Relaxed point defects in Zn2AlO2N (Cmc21)

Each is one defect in a periodic cell, named by the atoms that it adds and removes. Nearby atoms may have rearranged, and its site needn't be the most stable one. Unless it was free, the lattice is the bulk crystal's, which may come from another functional.

One O vacancy (Al12N12O23Zn24, charge +2), relaxed in r2SCAN:
71
Lattice="-9.4628 0 0 -4.7314 8.2959 0 0 0 -10.3382" pbc="T T T"
O -6.188 1.816 -9.827
O -3.263 1.792 -9.78
O -10.915 4.538 -9.782
O -7.995 4.559 -9.803
O -12.712 7.319 -9.821
O -6.191 7.326 -9.805
N -9.449 1.943 -9.631
N -4.715 4.748 -9.595
N -9.462 7.501 -9.611
Al -9.804 2.046 -7.887
Zn -6.003 1.976 -7.887
Zn -12.635 7.017 -7.895
Zn -3.282 1.789 -7.752
Zn -10.988 4.574 -7.752
Zn -7.967 4.591 -7.784
Al -4.737 4.666 -7.765
Zn -6.258 7.31 -7.784
Al -9.466 7.405 -7.785
O -1.525 0.964 -7.201
O -3.274 3.735 -7.224
O -6.213 3.777 -7.208
O -10.916 6.489 -7.2
O -8.001 6.515 -7.222
N -4.81 0.792 -7.022
N -9.449 3.562 -7.025
N -4.724 6.373 -7.027
Al -4.742 0.881 -5.174
Al -9.451 3.641 -5.178
Zn -3.218 3.733 -5.164
Al -4.719 6.429 -5.179
Zn -7.944 6.5 -5.172
Zn -1.53 0.951 -5.128
Zn -6.24 3.758 -5.138
Zn -10.944 6.477 -5.132
Zn -7.902 0.946 -4.772
O -3.274 1.79 -4.65
O -6.186 1.813 -4.611
O -10.92 4.537 -4.644
O -7.998 4.552 -4.64
O -12.702 7.313 -4.622
O -6.189 7.32 -4.64
N -4.715 4.743 -4.457
N -9.472 1.955 -4.446
N -9.45 7.498 -4.449
Zn -3.233 1.803 -2.599
Al -9.485 1.883 -2.588
Zn -10.982 4.549 -2.593
Zn -7.963 4.569 -2.592
Al -4.725 4.653 -2.619
Zn -6.25 7.316 -2.593
Al -9.452 7.409 -2.615
Zn -6.212 1.831 -2.526
Zn -12.67 7.293 -2.54
O -7.996 0.975 -2.068
O -10.915 6.494 -2.05
O -1.479 0.972 -2.05
O -3.269 3.737 -2.05
O -6.199 3.763 -2.049
O -7.995 6.501 -2.049
N -4.725 0.792 -1.864
N -9.467 3.563 -1.866
N -4.739 6.33 -1.867
Al -4.713 0.874 -0.04
Zn -1.532 0.944 -0.042
Zn -7.926 0.96 -0.021
Al -9.447 3.661 -0.043
Zn -3.224 3.742 -0.018
Zn -6.231 3.793 -0.034
Al -4.741 6.413 -0.043
Zn -10.927 6.477 -0.038
Zn -7.953 6.512 -0.019

One N vacancy (Al12N11O24Zn24, charge +3), loosely relaxed in r2SCAN:
71
Lattice="-9.4628 0 0 -4.7314 8.2959 0 0 0 -10.3382" pbc="T T T"
Al -4.733 0.899 -10.321
Zn -10.984 6.527 -10.3
Zn -7.935 6.526 -10.305
O -6.236 1.803 -9.804
O -3.231 1.8 -9.8
O -10.935 4.535 -9.813
O -7.989 4.532 -9.813
O -12.749 7.373 -9.797
O -6.172 7.38 -9.799
N -4.727 4.753 -9.604
N -9.458 7.501 -9.601
Al -4.733 4.652 -7.77
Al -9.464 7.413 -7.758
Zn -6.255 1.81 -7.728
Zn -3.224 1.808 -7.726
Zn -11.003 4.567 -7.741
Zn -7.931 4.562 -7.741
Zn -12.693 7.329 -7.726
Zn -6.242 7.329 -7.726
O -7.981 0.961 -7.178
O -1.493 0.963 -7.177
O -6.201 3.742 -7.22
O -3.266 3.739 -7.222
O -10.935 6.506 -7.224
O -7.996 6.501 -7.226
N -4.74 0.806 -7.038
N -9.469 3.624 -7.036
N -4.737 6.334 -7.032
Al -9.466 1.838 -6.904
Al -4.732 0.883 -5.204
Al -9.464 3.761 -5.183
Zn -6.224 3.757 -5.192
Zn -3.235 3.756 -5.191
Al -4.732 6.389 -5.202
Zn -10.951 6.515 -5.191
Zn -7.975 6.512 -5.192
Zn -1.654 0.879 -5.051
Zn -7.809 0.878 -5.049
N -9.462 1.94 -4.674
O -6.168 1.819 -4.624
O -3.296 1.816 -4.619
O -10.939 4.576 -4.62
O -7.987 4.573 -4.62
O -12.724 7.282 -4.624
O -6.204 7.284 -4.632
N -4.729 4.728 -4.431
N -9.461 7.511 -4.422
Al -9.464 1.861 -2.755
Zn -6.174 1.843 -2.622
Zn -3.301 1.839 -2.619
Zn -11.028 4.57 -2.629
Zn -7.905 4.569 -2.629
Al -4.733 4.652 -2.604
Zn -12.684 7.241 -2.631
Zn -6.254 7.241 -2.636
Al -9.467 7.406 -2.586
O -8.004 0.977 -2.16
O -1.463 0.979 -2.157
O -6.198 3.745 -2.035
O -3.269 3.741 -2.036
O -10.925 6.487 -1.998
O -8.009 6.484 -2.003
N -9.467 3.517 -1.936
N -4.74 0.792 -1.816
N -4.739 6.335 -1.847
Zn -7.607 0.748 -0.289
Zn -1.854 0.755 -0.285
Al -9.462 4.044 -0.239
Zn -6.198 3.751 -0.019
Zn -3.256 3.75 -0.017
Al -4.732 6.423 -0.02

One N vacancy (Al12N11O24Zn24, charge +2, atomic moments summing to 0.5 μB), loosely relaxed in r2SCAN:
71
Lattice="-9.4628 0 0 -4.7314 8.2959 0 0 0 -10.3382" pbc="T T T"
O -6.244 1.785 -9.816
O -3.224 1.779 -9.813
O -10.923 4.513 -9.834
O -8.008 4.513 -9.835
O -12.745 7.379 -9.809
O -6.179 7.38 -9.81
N -4.729 4.75 -9.606
N -9.462 7.488 -9.611
Zn -6.242 1.804 -7.751
Zn -3.236 1.802 -7.752
Zn -11.001 4.562 -7.774
Zn -7.935 4.559 -7.777
Al -4.734 4.652 -7.771
Zn -6.245 7.317 -7.75
Al -9.465 7.407 -7.774
Zn -12.69 7.317 -7.75
O -7.976 0.955 -7.183
O -1.498 0.957 -7.182
O -6.203 3.74 -7.224
O -3.266 3.736 -7.227
O -10.935 6.498 -7.228
O -7.998 6.494 -7.231
N -4.74 0.798 -7.035
Al -9.467 1.839 -6.96
N -9.469 3.628 -7.039
N -4.737 6.335 -7.028
Al -4.733 0.887 -5.198
Al -9.464 3.753 -5.185
Zn -6.228 3.752 -5.189
Zn -3.231 3.751 -5.189
Al -4.732 6.396 -5.193
Zn -10.96 6.511 -5.192
Zn -7.965 6.509 -5.193
Zn -7.815 0.881 -5.057
Zn -1.647 0.882 -5.058
N -9.462 1.939 -4.672
O -6.172 1.817 -4.618
O -3.292 1.813 -4.615
O -10.94 4.574 -4.624
O -7.987 4.57 -4.624
O -12.726 7.286 -4.612
O -6.202 7.287 -4.616
N -4.729 4.727 -4.439
N -9.461 7.505 -4.442
Al -9.464 1.865 -2.751
Zn -6.205 1.822 -2.586
Zn -3.261 1.818 -2.585
Zn -11.017 4.582 -2.607
Zn -7.914 4.579 -2.608
Al -4.731 4.649 -2.609
Zn -12.683 7.284 -2.588
Zn -6.246 7.285 -2.589
Al -9.465 7.412 -2.604
O -8.011 0.986 -2.137
O -1.452 0.987 -2.13
N -9.467 3.533 -1.965
O -6.196 3.746 -2.041
O -3.268 3.741 -2.042
O -10.925 6.499 -2.03
O -8.003 6.496 -2.036
N -4.736 0.794 -1.844
N -4.735 6.328 -1.85
Al -9.465 3.801 -0.179
Zn -7.903 0.933 -0.135
Zn -1.558 0.936 -0.128
Al -4.734 0.876 -0.013
Zn -6.209 3.739 -0.017
Zn -3.254 3.734 -0.017
Al -4.732 6.427 -0.022
Zn -10.982 6.523 0
Zn -7.945 6.526 -0.008

One Zn vacancy (Al12N12O24Zn23, charge -2), relaxed in r2SCAN:
71
Lattice="-9.4628 0 0 -4.7314 8.2959 0 0 0 -10.3382" pbc="T T T"
Zn -6.26 3.672 -10.329
Zn -3.2 3.719 -10.299
Zn -11.005 6.583 -10.329
O -3.217 1.762 -9.833
O -6.065 1.85 -9.754
O -10.918 4.605 -9.84
O -8.002 4.568 -9.81
O -6.194 7.29 -9.81
O -12.73 7.172 -9.744
N -9.536 2.031 -9.556
N -4.751 4.694 -9.615
N -9.436 7.5 -9.613
Zn -6.281 1.759 -7.829
Zn -3.219 1.778 -7.814
Al -9.463 1.892 -7.786
Zn -7.956 4.547 -7.777
Zn -10.957 4.568 -7.814
Al -4.737 4.638 -7.785
Zn -6.225 7.331 -7.773
Zn -12.715 7.369 -7.816
Al -9.462 7.42 -7.78
O -8.014 0.983 -7.154
O -1.473 0.964 -7.192
O -6.202 3.741 -7.202
O -3.259 3.735 -7.228
O -10.927 6.518 -7.215
O -7.993 6.507 -7.22
N -4.732 0.806 -7.03
N -9.469 3.589 -7.012
N -4.736 6.319 -7.023
Al -4.74 0.897 -5.198
Zn -1.516 0.98 -5.181
Al -9.477 3.672 -5.189
Zn -6.237 3.725 -5.177
Zn -3.216 3.744 -5.186
Al -4.726 6.41 -5.192
Zn -10.981 6.528 -5.188
Zn -7.952 6.509 -5.183
Zn -7.971 0.987 -5.11
O -6.188 1.801 -4.631
O -3.276 1.802 -4.631
O -10.937 4.587 -4.63
O -7.999 4.566 -4.628
O -12.734 7.309 -4.632
O -6.193 7.32 -4.633
N -9.51 2.004 -4.451
N -4.728 4.728 -4.44
N -9.456 7.508 -4.448
Zn -3.208 1.795 -2.574
Al -9.445 1.879 -2.605
Zn -7.952 4.546 -2.577
Zn -10.974 4.58 -2.57
Al -4.728 4.637 -2.6
Zn -6.225 7.324 -2.578
Al -9.459 7.419 -2.609
Zn -6.269 1.766 -2.506
Zn -12.701 7.362 -2.516
O -7.989 0.966 -2.28
O -1.458 0.965 -2.068
O -6.196 3.742 -2.059
O -10.92 6.517 -2.059
O -7.993 6.502 -2.066
O -3.261 3.737 -2.045
N -4.71 0.796 -1.86
N -9.472 3.57 -1.868
N -4.738 6.309 -1.854
Al -4.726 0.896 -0.014
Zn -1.379 0.946 -0.009
Al -9.464 3.619 -0.017
Al -4.709 6.385 -0.007
Zn -7.951 6.496 -0.01

One Zn vacancy (Al12N12O24Zn23, charge -1, atomic moments summing to 0.7 μB), loosely relaxed in r2SCAN:
71
Lattice="-9.4628 0 0 -4.7314 8.2959 0 0 0 -10.3382" pbc="T T T"
Zn -3.23 3.733 -10.333
Zn -11.013 6.587 -10.322
O -3.211 1.772 -9.819
O -6.089 1.853 -9.757
O -10.917 4.553 -9.825
O -7.986 4.559 -9.81
O -6.183 7.309 -9.806
O -12.731 7.211 -9.744
N -4.748 4.711 -9.615
N -9.436 7.495 -9.611
N -9.616 2.059 -9.54
Zn -6.247 1.767 -7.821
Zn -3.238 1.791 -7.784
Zn -10.978 4.588 -7.787
Zn -7.938 4.552 -7.764
Al -4.737 4.643 -7.785
Zn -12.704 7.343 -7.802
Zn -6.231 7.313 -7.761
Al -9.458 7.414 -7.777
Al -9.448 1.876 -7.692
O -7.996 0.977 -7.188
O -1.473 0.968 -7.218
O -6.197 3.737 -7.206
O -3.26 3.738 -7.229
O -10.923 6.514 -7.212
O -7.992 6.499 -7.219
N -4.728 0.795 -7.023
N -9.473 3.59 -7.037
N -4.734 6.32 -7.019
Al -4.74 0.887 -5.189
Zn -1.532 0.962 -5.179
Al -9.476 3.668 -5.199
Zn -6.226 3.718 -5.176
Zn -3.218 3.74 -5.183
Al -4.723 6.411 -5.188
Zn -10.979 6.527 -5.178
Zn -7.954 6.503 -5.178
Zn -7.954 0.975 -5.103
O -6.189 1.795 -4.63
O -3.274 1.796 -4.631
O -10.932 4.579 -4.638
O -7.997 4.555 -4.643
O -12.731 7.312 -4.629
O -6.196 7.318 -4.633
N -9.509 1.989 -4.481
N -4.725 4.728 -4.444
N -9.454 7.5 -4.439
Zn -3.219 1.792 -2.583
Al -9.446 1.876 -2.638
Zn -10.973 4.581 -2.582
Zn -7.935 4.551 -2.599
Al -4.724 4.642 -2.608
Zn -6.224 7.317 -2.584
Al -9.458 7.413 -2.601
Zn -6.269 1.764 -2.505
Zn -12.694 7.367 -2.512
O -7.999 0.976 -2.251
O -1.452 0.972 -2.054
O -6.19 3.742 -2.062
O -3.255 3.735 -2.054
O -7.989 6.497 -2.057
O -10.917 6.508 -2.043
N -4.709 0.794 -1.853
N -9.458 3.562 -1.884
N -4.734 6.313 -1.854
Al -9.441 3.702 -0.067
Al -4.738 0.895 -0.01
Zn -1.473 0.921 -0.034
Zn -6.232 3.681 -0.011
Al -4.701 6.398 -0.011
Zn -7.943 6.506 -0.012

One Al vacancy (Al11N12O24Zn24, charge -3), relaxed in r2SCAN:
71
Lattice="-9.4628 0 0 -4.7314 8.2959 0 0 0 -10.3382" pbc="T T T"
Zn -6.254 3.71 -10.337
Zn -3.207 3.71 -10.334
Zn -10.968 6.499 -10.325
Zn -7.949 6.499 -10.323
Zn -7.97 0.957 -10.212
Zn -1.483 0.966 -10.22
O -6.173 1.785 -9.821
O -3.286 1.783 -9.819
N -9.455 1.972 -9.788
O -10.938 4.567 -9.828
O -7.987 4.564 -9.829
O -12.726 7.271 -9.82
O -6.195 7.28 -9.825
N -4.73 4.711 -9.631
N -9.458 7.501 -9.621
Zn -10.938 4.472 -7.755
Zn -7.998 4.455 -7.761
Al -4.734 4.634 -7.791
Al -9.462 7.405 -7.773
Zn -6.281 1.769 -7.743
Zn -3.189 1.772 -7.742
Zn -12.721 7.359 -7.736
Zn -6.213 7.358 -7.736
O -10.936 6.498 -7.256
O -7.993 6.491 -7.259
O -6.181 3.732 -7.225
O -3.287 3.732 -7.228
O -7.805 0.837 -7.141
O -1.666 0.838 -7.14
N -4.735 0.796 -7.039
N -4.736 6.29 -7.03
N -9.471 3.732 -6.903
Zn -8.042 1.045 -5.282
Zn -1.414 1.048 -5.284
Al -4.731 0.887 -5.214
Zn -6.254 3.731 -5.19
Zn -3.206 3.731 -5.19
Al -4.731 6.404 -5.199
Zn -10.973 6.51 -5.244
Zn -7.947 6.505 -5.247
Al -9.465 3.688 -5.147
O -6.182 1.804 -4.624
O -3.281 1.804 -4.621
O -10.965 4.59 -4.571
O -7.963 4.585 -4.57
O -12.739 7.304 -4.626
O -6.185 7.308 -4.63
N -9.458 7.494 -4.456
N -9.459 2.007 -4.356
N -4.73 4.719 -4.448
Zn -6.261 1.779 -2.608
Zn -3.211 1.782 -2.609
Zn -10.995 4.592 -2.579
Zn -7.941 4.591 -2.579
Al -4.734 4.64 -2.617
Zn -12.705 7.353 -2.612
Al -9.463 7.419 -2.621
Zn -6.228 7.357 -2.615
Al -9.464 1.903 -2.511
O -7.98 0.965 -2.054
O -1.488 0.971 -2.053
O -6.19 3.737 -2.044
O -3.28 3.736 -2.045
O -10.936 6.541 -2.041
O -7.991 6.538 -2.044
N -4.735 0.802 -1.872
N -9.47 3.642 -1.879
N -4.737 6.32 -1.873
Al -4.73 0.877 -0.034
Al -9.464 3.636 -0.027
Al -4.731 6.395 -0.035

One Al vacancy (Al11N12O24Zn24, charge -2, atomic moments summing to 0.7 μB), loosely relaxed in r2SCAN:
71
Lattice="-9.4628 0 0 -4.7314 8.2959 0 0 0 -10.3382" pbc="T T T"
Zn -7.958 0.973 -10.2
Zn -1.5 0.979 -10.202
O -6.176 1.799 -9.818
O -3.287 1.797 -9.816
N -9.457 2.014 -9.773
O -10.942 4.586 -9.839
O -7.983 4.584 -9.839
O -12.731 7.299 -9.81
O -6.193 7.305 -9.816
N -4.729 4.723 -9.625
N -9.46 7.502 -9.612
Zn -10.988 4.503 -7.793
Zn -7.945 4.498 -7.795
Al -4.732 4.639 -7.786
Al -9.463 7.397 -7.765
Zn -6.264 1.767 -7.74
Zn -3.211 1.766 -7.74
Zn -12.715 7.362 -7.722
Zn -6.215 7.359 -7.725
O -7.817 0.859 -7.161
O -1.658 0.856 -7.164
O -6.183 3.734 -7.224
O -3.283 3.73 -7.227
O -10.927 6.47 -7.233
O -8.002 6.468 -7.235
N -4.738 0.782 -7.024
N -9.467 3.744 -6.984
N -4.734 6.295 -7.022
Zn -8.012 1.002 -5.282
Zn -1.444 1.003 -5.288
Al -4.731 0.88 -5.198
Al -9.462 3.634 -5.172
Zn -6.241 3.716 -5.185
Zn -3.217 3.713 -5.185
Al -4.73 6.4 -5.188
Zn -10.979 6.511 -5.211
Zn -7.939 6.511 -5.214
O -6.188 1.792 -4.612
O -3.275 1.789 -4.608
O -10.938 4.559 -4.619
O -7.986 4.556 -4.617
O -12.737 7.298 -4.608
O -6.185 7.302 -4.612
N -9.461 1.968 -4.395
N -4.728 4.713 -4.446
N -9.458 7.486 -4.448
Zn -6.261 1.777 -2.593
Zn -3.21 1.776 -2.592
Al -9.465 1.89 -2.552
Zn -10.994 4.581 -2.599
Zn -7.943 4.578 -2.598
Al -4.734 4.643 -2.615
Zn -12.705 7.356 -2.59
Al -9.463 7.413 -2.616
Zn -6.227 7.359 -2.592
O -6.195 3.739 -2.05
O -3.274 3.736 -2.052
O -7.991 6.521 -2.052
O -7.995 0.976 -2.02
O -1.473 0.98 -2.015
O -10.936 6.525 -2.049
N -4.736 0.795 -1.863
N -9.47 3.616 -1.885
N -4.736 6.321 -1.862
Al -4.732 0.882 -0.026
Al -9.464 3.693 -0.038
Zn -6.24 3.724 -0.01
Zn -3.219 3.722 -0.01
Al -4.732 6.409 -0.024
Zn -10.977 6.524 -0.002
Zn -7.944 6.524 -0.002

One interstitial O atom (Al12N12O25Zn24, charge -2), relaxed in r2SCAN:
73
Lattice="-9.4628 0 0 -4.7314 8.2959 0 0 0 -10.3382" pbc="T T T"
Zn -1.444 1.047 -10.316
Zn -6.136 3.731 -10.327
Zn -3.049 3.613 -10.08
O -10.763 4.69 -9.947
O -6.112 1.791 -9.842
O -7.901 4.576 -9.849
O -12.681 7.308 -9.818
O -6.147 7.324 -9.805
N -9.269 1.95 -9.718
N -9.425 7.533 -9.651
N -4.622 4.708 -9.565
O -1.946 2.644 -8.603
Al -9.736 1.988 -7.896
Zn -6.293 1.796 -7.8
Zn -11.044 4.482 -7.77
Zn -7.975 4.56 -7.809
Zn -6.269 7.344 -7.758
Zn -12.739 7.387 -7.765
Al -9.483 7.431 -7.819
Al -4.739 4.676 -7.718
Zn -3.224 1.849 -7.525
O -8.064 1.033 -7.308
O -10.963 6.527 -7.284
O -8.027 6.513 -7.262
O -6.222 3.755 -7.243
N -4.757 0.818 -7.046
O -1.388 0.826 -7.004
N -9.425 3.61 -7.006
N -4.77 6.363 -7.026
O -3.383 3.883 -6.929
Zn -8.017 0.994 -5.318
Zn -11.003 6.463 -5.256
Al -4.749 0.872 -5.193
Al -9.45 3.665 -5.196
Zn -6.239 3.75 -5.214
Al -4.76 6.42 -5.195
Zn -7.941 6.498 -5.227
Zn -1.509 0.977 -5.055
Zn -3.245 3.738 -4.986
O -6.232 1.798 -4.725
O -12.746 7.33 -4.68
O -3.303 1.761 -4.585
O -10.911 4.562 -4.609
O -7.983 4.575 -4.629
O -6.218 7.301 -4.598
N -9.484 7.452 -4.536
N -9.43 1.993 -4.442
N -4.798 4.768 -4.398
Zn -6.313 1.825 -2.704
Al -9.506 7.359 -2.709
Al -9.443 1.87 -2.622
Zn -7.924 4.572 -2.608
Al -4.727 4.648 -2.576
Zn -12.696 7.304 -2.643
Zn -6.234 7.317 -2.568
Zn -10.973 4.51 -2.543
Zn -3.264 1.773 -2.388
O -7.995 0.933 -2.107
O -1.428 0.947 -2.121
O -3.263 3.756 -2.107
O -10.953 6.467 -2.123
O -8.021 6.517 -2.077
N -4.909 0.722 -2.022
O -6.189 3.731 -2.029
N -9.409 3.553 -1.901
N -4.727 6.327 -1.834
Al -4.752 0.839 -0.194
O -3.256 1.704 -0.176
Zn -7.84 0.931 -0.068
Al -9.377 3.654 -0.067
Zn -10.923 6.542 -0.075
Al -4.677 6.389 0
Zn -7.916 6.526 -0.015

One interstitial O atom (Al12N12O25Zn24, charge -1, atomic moments summing to 0.9 μB), loosely relaxed in r2SCAN:
73
Lattice="-9.4628 0 0 -4.7314 8.2959 0 0 0 -10.3382" pbc="T T T"
Zn -1.517 1.02 -10.329
O -3.326 1.745 -10.287
Zn -3.117 3.698 -10.265
O -10.841 4.699 -9.939
O -6.208 1.79 -9.846
O -7.945 4.577 -9.837
O -12.722 7.318 -9.81
O -6.175 7.334 -9.803
N -9.344 1.963 -9.686
N -9.461 7.531 -9.651
N -4.668 4.715 -9.593
O -1.754 2.631 -8.597
Zn -6.269 1.796 -7.789
Al -9.629 1.949 -7.802
Zn -10.976 4.519 -7.792
Zn -7.937 4.565 -7.794
Al -4.715 4.645 -7.751
Zn -12.716 7.361 -7.755
Al -9.468 7.426 -7.819
Zn -3.165 1.781 -7.656
Zn -6.24 7.302 -7.746
O -8.038 1.017 -7.286
O -10.94 6.519 -7.274
O -8.012 6.509 -7.254
O -6.193 3.743 -7.235
N -4.717 0.824 -7.071
O -3.307 3.803 -7.06
O -1.366 0.8 -7.006
N -9.391 3.615 -6.987
N -4.733 6.321 -7.026
Zn -8 0.987 -5.269
Al -4.729 0.881 -5.215
Al -9.437 3.666 -5.175
Zn -6.233 3.75 -5.199
Al -4.742 6.406 -5.196
Zn -10.991 6.474 -5.243
Zn -7.938 6.497 -5.211
Zn -1.499 0.955 -5.059
Zn -3.221 3.723 -5.076
O -6.216 1.793 -4.723
O -12.738 7.329 -4.674
O -3.285 1.768 -4.592
O -10.912 4.561 -4.624
O -7.974 4.574 -4.607
O -6.202 7.284 -4.596
N -9.474 7.471 -4.529
N -9.437 1.988 -4.428
N -4.748 4.741 -4.421
Zn -6.307 1.822 -2.698
Al -9.503 7.384 -2.699
Al -9.467 1.882 -2.609
Zn -10.977 4.54 -2.579
Zn -7.939 4.577 -2.586
Al -4.729 4.647 -2.593
Zn -12.712 7.315 -2.643
Zn -6.25 7.319 -2.571
Zn -3.273 1.781 -2.457
O -8.014 0.952 -2.081
O -1.461 0.967 -2.076
O -3.264 3.753 -2.074
O -10.961 6.492 -2.126
O -8.03 6.524 -2.068
N -4.877 0.752 -1.989
O -6.195 3.736 -2.046
N -9.442 3.564 -1.882
N -4.738 6.328 -1.846
Al -4.798 0.858 -0.159
Zn -7.9 0.91 -0.071
Al -9.428 3.691 -0.054
Zn -10.958 6.562 -0.084
Zn -6.182 3.737 -0.007
Al -4.715 6.398 -0.011
Zn -7.948 6.533 -0.016

One interstitial N atom (Al12N13O24Zn24, charge +1, atomic moments summing to 1.5 μB), loosely relaxed in r2SCAN:
73
Lattice="-9.4628 0 0 -4.7314 8.2959 0 0 0 -10.3382" pbc="T T T"
Al -4.715 0.814 -10.336
Zn -10.954 6.477 -10.337
Zn -7.925 6.475 -10.337
N -4.703 4.028 -10.102
O -6.207 1.672 -9.768
O -3.224 1.671 -9.767
O -10.933 4.527 -9.8
O -7.951 4.523 -9.799
O -12.689 7.344 -9.764
O -6.203 7.354 -9.76
N -9.442 1.966 -9.597
N -9.44 7.43 -9.598
N -4.731 5.037 -9.308
Al -9.445 1.888 -7.756
Al -9.445 7.389 -7.764
Zn -6.223 1.791 -7.726
Zn -3.213 1.789 -7.728
Zn -10.975 4.558 -7.733
Zn -7.926 4.563 -7.734
Zn -12.654 7.348 -7.703
Zn -6.237 7.357 -7.7
Al -4.72 4.698 -7.463
O -7.981 0.99 -7.195
O -1.45 0.998 -7.192
O -6.186 3.739 -7.166
O -3.255 3.736 -7.174
O -10.918 6.496 -7.198
O -7.971 6.497 -7.199
N -4.719 0.778 -7.03
N -9.45 3.576 -7.038
N -4.717 6.422 -6.923
Al -4.715 0.86 -5.199
Zn -7.946 0.973 -5.159
Zn -1.478 0.971 -5.158
Al -9.447 3.648 -5.205
Zn -10.956 6.51 -5.16
Zn -7.934 6.509 -5.158
Zn -6.239 3.722 -5.097
Zn -3.187 3.718 -5.101
Al -4.714 6.457 -5.1
O -6.176 1.774 -4.651
O -3.251 1.77 -4.648
O -10.902 4.564 -4.65
O -7.992 4.562 -4.643
O -12.7 7.337 -4.565
O -6.192 7.338 -4.569
N -9.443 1.98 -4.429
N -4.711 4.742 -4.433
N -9.444 7.49 -4.421
Zn -6.221 1.716 -2.642
Zn -3.207 1.716 -2.641
Al -9.447 1.877 -2.598
Zn -10.919 4.572 -2.636
Zn -7.982 4.57 -2.631
Al -4.717 4.609 -2.591
Zn -12.672 7.303 -2.554
Zn -6.233 7.304 -2.558
Al -9.448 7.397 -2.588
O -6.227 3.691 -2.159
O -3.207 3.69 -2.161
O -7.988 0.956 -2.035
O -1.442 0.958 -2.031
O -10.916 6.488 -2.029
O -7.983 6.485 -2.03
N -4.716 0.783 -1.837
N -9.453 3.557 -1.835
N -4.722 6.285 -1.802
Zn -6.518 3.438 -0.221
Zn -2.895 3.436 -0.223
Zn -7.963 0.951 -0.002
Zn -1.466 0.956 0
Al -9.443 3.645 -0.001
Al -4.718 6.598 -0.014

One interstitial N atom (Al12N13O24Zn24, charge +3), loosely relaxed in r2SCAN:
73
Lattice="-9.4628 0 0 -4.7314 8.2959 0 0 0 -10.3382" pbc="T T T"
Al -4.733 0.898 -10.309
Zn -10.952 6.489 -10.317
Zn -7.965 6.485 -10.323
O -6.248 1.773 -9.807
O -3.218 1.771 -9.805
O -10.935 4.546 -9.831
O -7.989 4.544 -9.83
O -12.72 7.297 -9.817
O -6.2 7.299 -9.817
N -9.462 2.238 -9.647
N -4.727 4.708 -9.61
N -9.455 7.498 -9.608
N -9.45 1.178 -9.263
Al -4.731 4.629 -7.778
Al -9.462 7.402 -7.767
Zn -6.264 1.794 -7.724
Zn -3.204 1.792 -7.724
Zn -10.985 4.544 -7.747
Zn -7.944 4.544 -7.747
Zn -12.68 7.311 -7.737
Zn -6.249 7.31 -7.735
O -6.206 3.728 -7.225
O -3.258 3.725 -7.227
O -10.926 6.489 -7.23
O -8 6.486 -7.23
N -4.735 0.798 -7.052
O -7.972 0.937 -7.112
O -1.491 0.94 -7.118
N -4.733 6.318 -7.053
N -9.465 3.601 -7.008
Al -9.463 1.813 -6.761
Al -4.73 0.88 -5.22
Al -9.463 3.776 -5.164
Zn -6.226 3.754 -5.2
Zn -3.231 3.754 -5.199
Al -4.731 6.369 -5.223
Zn -10.942 6.503 -5.203
Zn -7.98 6.502 -5.202
Zn -7.778 0.846 -5.013
Zn -1.681 0.847 -5.017
N -9.46 1.925 -4.693
O -6.157 1.818 -4.629
O -3.302 1.815 -4.625
O -10.945 4.576 -4.615
O -7.978 4.572 -4.615
O -12.723 7.253 -4.639
O -6.201 7.256 -4.643
N -4.728 4.716 -4.438
N -9.46 7.512 -4.434
Al -9.465 1.854 -2.771
Zn -12.687 7.197 -2.653
Zn -6.244 7.198 -2.655
Zn -6.163 1.843 -2.636
Zn -3.308 1.839 -2.632
Zn -11.024 4.566 -2.622
Zn -7.906 4.566 -2.624
Al -4.732 4.631 -2.611
Al -9.465 7.404 -2.599
O -7.999 0.953 -2.208
O -1.468 0.955 -2.202
N -9.465 3.518 -1.965
O -6.199 3.732 -2.038
O -3.266 3.728 -2.039
O -10.922 6.488 -2.017
O -8.007 6.487 -2.024
N -4.736 6.31 -1.852
N -4.739 0.787 -1.811
Zn -7.494 0.625 -0.381
Zn -1.971 0.625 -0.374
Al -9.463 3.977 -0.233
Zn -6.212 3.727 -0.017
Zn -3.243 3.727 -0.016
Al -4.729 6.374 -0.025

One interstitial N atom (Al12N13O24Zn24, charge -1), loosely relaxed in r2SCAN:
73
Lattice="-9.4628 0 0 -4.7314 8.2959 0 0 0 -10.3382" pbc="T T T"
Al -9.489 3.673 -10.306
Zn -6.325 3.749 -10.306
Zn -3.183 3.749 -10.302
O -6.147 1.826 -9.825
O -3.374 1.829 -9.823
O -10.948 4.721 -9.839
O -8.028 4.721 -9.84
O -12.756 7.296 -9.81
O -6.199 7.305 -9.809
N -4.756 4.714 -9.626
N -9.48 7.559 -9.619
N -10.296 2.208 -9.455
N -8.694 2.193 -9.459
Zn -6.326 1.777 -7.801
Zn -3.182 1.78 -7.803
Al -9.488 1.914 -7.778
Zn -10.977 4.539 -7.814
Zn -8.005 4.54 -7.815
Al -4.757 4.624 -7.794
Al -9.487 7.44 -7.785
Zn -12.719 7.333 -7.75
Zn -6.262 7.334 -7.748
O -6.236 3.738 -7.228
O -3.281 3.736 -7.229
O -10.949 6.52 -7.228
O -8.028 6.517 -7.23
N -4.755 0.836 -7.059
O -8.042 0.933 -7.124
O -1.466 0.935 -7.119
N -9.49 3.597 -6.975
N -4.759 6.303 -7.043
Al -4.751 0.898 -5.229
Al -9.485 3.664 -5.163
Zn -6.27 3.74 -5.196
Zn -3.234 3.744 -5.195
Al -4.755 6.391 -5.212
Zn -10.988 6.502 -5.2
Zn -7.982 6.495 -5.2
Zn -7.99 0.972 -5.143
Zn -1.513 0.977 -5.14
O -6.215 7.301 -4.651
O -6.214 1.798 -4.645
O -3.292 1.799 -4.639
O -10.954 4.572 -4.606
O -8.015 4.565 -4.601
O -12.758 7.297 -4.647
N -9.481 7.511 -4.477
N -9.48 1.987 -4.405
N -4.753 4.717 -4.444
Zn -6.264 1.813 -2.616
Zn -3.253 1.812 -2.61
Al -9.486 1.882 -2.58
Zn -10.988 4.556 -2.562
Zn -7.991 4.558 -2.559
Al -4.755 4.629 -2.604
Zn -12.716 7.289 -2.63
Zn -6.255 7.292 -2.632
Al -9.485 7.421 -2.647
O -8.013 0.937 -2.096
O -1.498 0.941 -2.094
O -10.946 6.522 -2.08
O -8.023 6.523 -2.079
O -6.227 3.739 -2.046
O -3.285 3.737 -2.046
N -4.761 0.8 -1.896
N -4.756 6.316 -1.868
N -9.49 3.553 -1.823
Zn -7.821 0.869 -0.1
Al -4.758 0.913 -0.059
Zn -1.695 0.875 -0.099
Al -4.751 6.387 -0.028
Zn -10.969 6.574 -0.031
Zn -7.989 6.579 -0.027
